Relaxed crystal structures

Ca2ThN4 (C2/m), relaxed in PBEsol:
{"group": "C2/m", "cell": {"a": 6.415, "b": 3.6, "c": 8.894, "beta": 95}, "sites": [["Th", "2a", 0, 0, 0], ["N", "4i", 0.6882, 0, 0.144], ["Ca", "4i", 0.357, 0, 0.3216], ["N", "4i", 0.0749, 0, 0.4603]]}
